Computed properties of Na4CuAgCl6 (Cmmm)

Na4CuAgCl6 was modelled from Na2AgCl3 (I4/mmm; itself a constructed crystal) by replacing 50% of the Ag by Cu in an ordered pattern.

VASP relaxed the cell in PBEsol, with PBE PAW potentials (Na_pv, Cl, Cu, Ag), a 500 eV cutoff, Gaussian smearing of 0.02 eV. That geometry also served for the hybrid HSE06 (Quantum ESPRESSO). A copy was also relaxed with the machine-learned potential MACE-MPA-0.

Computing times, on virtual CPUs of a shared Intel Xeon server
Method | k-points | One run
PBEsol (VASP) | 4×4×4 | not given
r2SCAN (GPAW) | 4×4×4 | 5.1 min on 8 CPUs
mTASK (VASP) | 4×4×4 | not given
HSE06 (Quantum ESPRESSO) | 3×3×3 | not given
M06-SX (VASP) | 3×3×3 | not given
MACE-MPA-0 | n/a | under 1 s on 1 CPU
One run is the wall time to compute the 12-atom cell from scratch, at fixed geometry with those k-points, plus any analysis of its bands, orbitals and charges, which differs between methods.

A machine-learned potential finds that this structure, once disturbed, distorts and gains at least 35 meV per atom. The HSE06 k-mesh misses a band edge, which was reached by a step of 0.09 eV along the PBEsol bands.

The crystal is orthorhombic (Cmmm). Its primitive cell in POSCAR format:
Na4CuAgCl6
1.0
-3.887 3.887 0
-3.8977 -3.8977 0
1.9488 1.9488 8.1235
Na Cl Cu Ag
4 6 1 1
Direct
0 0.3358 0.6715
0.5 0.8381 0.6763
0.5 0.1619 0.3237
0 0.6642 0.3285
0 0.5 0
0.5 0 0
0 0.1469 0.2938
0.5 0.6695 0.3391
0.5 0.3305 0.6609
0 0.8531 0.7062
0 0 0
0.5 0.5 0

At 0 K, PBEsol finds it unstable, with imaginary vibration at the zone centre (down to 93i cm⁻¹).

Property | PBEsol | HSE06 | MACE-MPA-0
Band gap (eV) | 1.00 | 2.92 | n/a
Formation energy (eV/atom) | −1.318 | n/a | −1.406
Volume per atom (Å³) | 20.51 | n/a | 22.09
Bulk modulus (GPa) | 31 | n/a | 23

In PBEsol the gap is indirect; the valence edge is mainly Cu d.